Relaxed structures: P63/mmc Ti3Al(10-10) on I4/mmm MoSi2(101)

2 cells of Ti3Al(10-10) on 4 of MoSi2(101), with [0001] along [11-1]; the film is strained by +4.2% and −2.3% in the plane and −1.3% along its normal. The learned potential PET-MAD placed the film on the substrate, for up to three pairs of terminations. DFT then relaxed up to 6 Å on each side of the interface, with the rest of the substrate held and the rest of the film rigid, and the same atoms of each slab alone.

The interface (12 Al, 16 Mo, 32 Si and 36 Ti atoms), relaxed in r2SCAN+rVV10:
96
Lattice="-1.599 4.2231 0 -11.1927 -4.2231 0 0 0 38.4" pbc="T T F"
Si -9.593 -1.147 6.7
Si -6.395 -1.147 6.7
Si -3.197 -1.147 6.7
Si -1.598 3.076 6.7
Mo -9.592 -3.581 7.597
Mo -7.993 0.642 7.597
Mo -4.795 0.642 7.597
Mo -1.597 0.642 7.597
Si -11.191 -1.813 8.503
Si -7.993 -1.813 8.503
Si -6.394 2.41 8.503
Si -3.196 2.41 8.503
Si -11.192 -4.218 9.476
Si -9.593 0.005 9.476
Si -6.396 0.005 9.476
Si -3.198 0.005 9.476
Mo -9.594 -2.428 10.498
Mo -7.995 1.795 10.498
Mo -4.797 1.795 10.498
Mo -1.599 1.795 10.498
Si -11.193 -0.625 11.468
Si -7.995 -0.625 11.468
Si -4.797 -0.625 11.468
Si -3.198 3.598 11.468
Si -11.202 -3.02 12.444
Si -9.591 1.194 12.437
Si -6.393 1.203 12.45
Si -3.207 1.211 12.451
Mo -9.587 -1.236 13.414
Mo -6.392 -1.228 13.422
Mo -3.206 -1.204 13.446
Mo -1.604 3.012 13.444
Si -11.183 0.562 14.421
Si -7.989 0.558 14.415
Si -4.814 0.585 14.447
Si -1.603 0.588 14.456
Si -7.948 -1.859 15.374
Si -11.132 -1.821 15.372
Si -6.448 2.38 15.436
Si -3.259 2.44 15.396
Mo -9.579 -0.091 16.336
Mo -6.437 -0.043 16.347
Mo -12.742 -0.025 16.399
Mo -3.262 -0.009 16.396
Si -1.579 1.741 17.028
Si -9.445 -2.52 17.182
Si -4.826 1.821 17.303
Si -8.022 1.652 17.433
Ti -8.164 -0.816 18.77
Ti -11.132 -1.871 18.882
Ti -5.497 0.064 18.924
Ti -2.763 1.098 19.054
Ti -10.335 0.748 19.447
Al -2.075 3.877 19.597
Ti -4.838 2.771 19.697
Al -7.634 1.723 19.876
Al -9.673 -1.424 21.213
Ti -1.331 1.759 21.332
Ti -6.929 -0.406 21.397
Al -4.137 0.652 21.352
Ti -11.822 0.178 22.004
Ti -9.178 1.164 22.097
Ti -6.227 2.285 22.127
Ti -3.54 3.313 22.057
Ti -11.046 -1.942 23.81
Ti -8.358 -0.932 23.808
Ti -5.45 0.17 23.81
Ti -2.762 1.18 23.808
Ti -7.706 1.729 24.527
Ti -2.11 3.841 24.527
Al -10.503 0.673 24.582
Al -4.907 2.784 24.582
Al -6.904 -0.382 26.206
Al -1.308 1.73 26.206
Ti -9.701 -1.436 26.26
Ti -4.104 0.675 26.26
Ti -11.958 0.121 26.977
Ti -9.053 1.225 26.981
Ti -6.362 2.233 26.977
Ti -3.457 3.336 26.981
Ti -11.145 -1.981 28.722
Ti -8.254 -0.888 28.72
Ti -5.548 0.131 28.722
Ti -2.658 1.224 28.72
Al -7.703 1.732 29.441
Al -2.107 3.843 29.441
Ti -10.499 0.674 29.454
Ti -4.902 2.786 29.454
Ti -6.9 -0.38 31.1
Ti -1.304 1.732 31.1
Al -9.697 -1.438 31.15
Al -4.101 0.674 31.15
Ti -11.939 0.129 31.772
Ti -9.06 1.219 31.775
Ti -6.343 2.241 31.772
Ti -3.463 3.33 31.775

The strained slab of P63/mmc Ti3Al(10-10) alone (12 Al and 36 Ti atoms), relaxed in r2SCAN+rVV10:
48
Lattice="-1.599 4.2231 0 -11.1927 -4.2231 0 0 0 25.92" pbc="T T F"
Ti -11.053 -1.897 6.548
Ti -8.37 -0.885 6.548
Ti -5.457 0.215 6.548
Ti -2.774 1.226 6.548
Al -7.713 1.776 7.144
Al -2.117 3.888 7.144
Ti -10.511 0.721 7.27
Ti -4.915 2.832 7.27
Al -9.712 -1.391 8.886
Ti -6.913 -0.335 8.852
Al -4.115 0.72 8.886
Ti -1.317 1.776 8.852
Ti -11.851 0.215 9.634
Ti -9.172 1.226 9.633
Ti -6.255 2.326 9.634
Ti -3.576 3.338 9.633
Ti -11.054 -1.895 11.376
Ti -8.366 -0.885 11.375
Ti -5.458 0.216 11.376
Ti -2.769 1.226 11.375
Al -10.511 0.719 12.149
Ti -7.713 1.776 12.094
Al -4.914 2.831 12.149
Ti -2.117 3.887 12.094
Ti -9.708 -1.39 13.826
Al -6.912 -0.335 13.772
Ti -4.112 0.722 13.826
Al -1.316 1.777 13.772
Ti -11.966 0.168 14.544
Ti -9.06 1.271 14.547
Ti -6.369 2.279 14.544
Ti -3.464 3.383 14.547
Ti -11.152 -1.934 16.289
Ti -8.262 -0.841 16.287
Ti -5.556 0.177 16.289
Ti -2.665 1.27 16.287
Ti -10.506 0.721 17.021
Al -7.711 1.778 17.007
Ti -4.91 2.833 17.021
Al -2.114 3.89 17.007
Al -9.705 -1.391 18.717
Ti -6.907 -0.333 18.666
Al -4.108 0.72 18.717
Ti -1.311 1.778 18.666
Ti -11.947 0.176 19.339
Ti -9.067 1.265 19.341
Ti -6.351 2.287 19.339
Ti -3.471 3.377 19.341

The interface (12 Al, 16 Mo, 32 Si and 36 Ti atoms), relaxed in r2SCAN+rVV10:
96
Lattice="-1.599 4.2231 0 -11.1927 -4.2231 0 0 0 38.4" pbc="T T F"
Si -9.593 -1.147 6.642
Si -6.395 -1.147 6.642
Si -3.197 -1.147 6.642
Si -1.598 3.076 6.642
Mo -9.592 -3.581 7.539
Mo -7.993 0.642 7.539
Mo -4.795 0.642 7.539
Mo -1.597 0.642 7.539
Si -11.191 -1.813 8.445
Si -7.993 -1.813 8.445
Si -6.394 2.41 8.445
Si -3.196 2.41 8.445
Si -11.192 -4.218 9.418
Si -9.593 0.005 9.418
Si -6.396 0.005 9.418
Si -3.198 0.005 9.418
Mo -9.594 -2.428 10.439
Mo -7.995 1.795 10.439
Mo -4.797 1.795 10.439
Mo -1.599 1.795 10.439
Si -11.193 -0.625 11.41
Si -7.995 -0.625 11.41
Si -4.797 -0.625 11.41
Si -3.198 3.598 11.41
Si -11.181 -3.019 12.381
Si -9.598 1.201 12.406
Si -6.41 1.194 12.39
Si -3.201 1.199 12.371
Mo -4.804 2.991 13.321
Mo -9.594 -1.218 13.416
Mo -6.406 -1.236 13.401
Mo -1.586 3.011 13.365
Si -4.82 0.562 14.34
Si -1.586 0.577 14.335
Si -11.188 0.577 14.424
Si -7.997 0.563 14.418
Si -3.231 2.37 15.239
Si -11.232 -1.81 15.335
Si -6.35 2.383 15.346
Si -7.974 -1.812 15.422
Mo -3.205 -0.054 16.15
Mo -1.659 4.159 16.338
Mo -9.582 -0.026 16.424
Mo -6.367 -0.032 16.375
Si -9.756 -2.54 17.152
Si -7.863 1.735 17.168
Si -1.707 1.761 17.156
Si -4.521 1.802 17.269
Ti -8.147 -1.836 18.83
Ti -2.847 0.082 18.773
Al -5.568 -0.835 18.883
Al -11.373 -3.19 18.964
Ti -10.694 -0.456 19.089
Ti -7.93 0.643 19.452
Ti -2.299 2.692 19.505
Ti -5.196 1.693 19.69
Ti -9.73 -2.487 21.163
Ti -6.853 -1.372 21.279
Ti -4.167 -0.353 21.316
Ti -1.361 0.641 21.311
Al -11.935 -0.917 21.921
Ti -9.204 0.136 21.922
Ti -3.576 2.243 22.01
Al -6.391 1.211 22.059
Al -8.343 -1.957 23.65
Al -2.747 0.155 23.65
Ti -11.139 -3.011 23.704
Ti -5.543 -0.9 23.704
Ti -10.491 -0.35 24.425
Ti -7.8 0.658 24.421
Ti -4.895 1.761 24.425
Ti -2.204 2.769 24.421
Ti -9.687 -2.461 26.161
Ti -6.998 -1.451 26.16
Ti -4.09 -0.35 26.161
Ti -1.402 0.66 26.16
Ti -11.943 -0.902 26.879
Al -9.143 0.153 26.934
Ti -6.346 1.21 26.879
Al -3.547 2.265 26.934
Al -11.14 -3.011 28.535
Al -5.544 -0.899 28.535
Ti -8.336 -1.954 28.624
Ti -2.74 0.157 28.624
Ti -10.585 -0.389 29.326
Ti -7.705 0.694 29.332
Ti -4.989 1.723 29.326
Ti -2.109 2.805 29.332
Ti -9.787 -2.499 31.003
Ti -6.869 -1.402 31.01
Ti -4.191 -0.388 31.003
Ti -1.272 0.71 31.01
Ti -9.138 0.154 31.698
Ti -3.541 2.265 31.698
Al -11.93 -0.898 31.812
Al -6.334 1.214 31.812

The strained slab of P63/mmc Ti3Al(10-10) alone (12 Al and 36 Ti atoms), relaxed in r2SCAN+rVV10:
48
Lattice="-1.599 4.2231 0 -11.1927 -4.2231 0 0 0 26.88" pbc="T T F"
Al -11.173 -3.032 6.891
Ti -8.374 -1.976 6.909
Al -5.577 -0.92 6.89
Ti -2.776 0.136 6.909
Ti -10.59 -0.397 7.694
Ti -7.757 0.669 7.694
Ti -4.994 1.715 7.694
Ti -2.16 2.78 7.694
Ti -9.816 -2.519 9.399
Ti -6.933 -1.433 9.4
Ti -4.22 -0.407 9.398
Ti -1.336 0.678 9.4
Al -11.972 -0.92 10.148
Ti -9.175 0.135 10.14
Al -6.376 1.191 10.148
Ti -3.58 2.246 10.14
Al -8.373 -1.976 11.799
Al -2.776 0.136 11.799
Ti -11.169 -3.03 11.853
Ti -5.573 -0.919 11.853
Ti -10.521 -0.369 12.574
Ti -7.83 0.639 12.57
Ti -4.925 1.742 12.574
Ti -2.234 2.75 12.57
Ti -9.716 -2.48 14.31
Ti -7.028 -1.47 14.309
Ti -4.12 -0.368 14.31
Ti -1.432 0.641 14.309
Ti -11.972 -0.921 15.028
Ti -6.376 1.191 15.028
Al -9.173 0.135 15.082
Al -3.577 2.246 15.082
Al -11.17 -3.029 16.684
Al -5.574 -0.918 16.684
Ti -8.366 -1.973 16.772
Ti -2.77 0.138 16.772
Ti -10.615 -0.408 17.475
Ti -7.735 0.675 17.48
Ti -5.019 1.704 17.475
Ti -2.139 2.786 17.48
Ti -9.817 -2.518 19.152
Ti -6.898 -1.421 19.159
Ti -4.221 -0.406 19.152
Ti -1.302 0.691 19.159
Ti -9.168 0.135 19.846
Ti -3.571 2.247 19.846
Al -11.96 -0.917 19.961
Al -6.364 1.195 19.961
